Relaxed crystal structures

Tl4Ni3Cl10 (I4/mmm), relaxed in r2SCAN+U+rVV10:
{"group": "I4/mmm", "cell": {"a": 4.808, "c": 34.779}, "sites": [["Tl", "4e", 0, 0, 0.432], ["Tl", "4e", 0, 0, 0.2992], ["Ni", "2a", 0, 0, 0], ["Ni", "4e", 0, 0, 0.1395], ["Cl", "4c", 0, 0.5, 0], ["Cl", "4e", 0, 0, 0.0691], ["Cl", "8g", 0, 0.5, 0.1373], ["Cl", "4e", 0, 0, 0.2073]]}
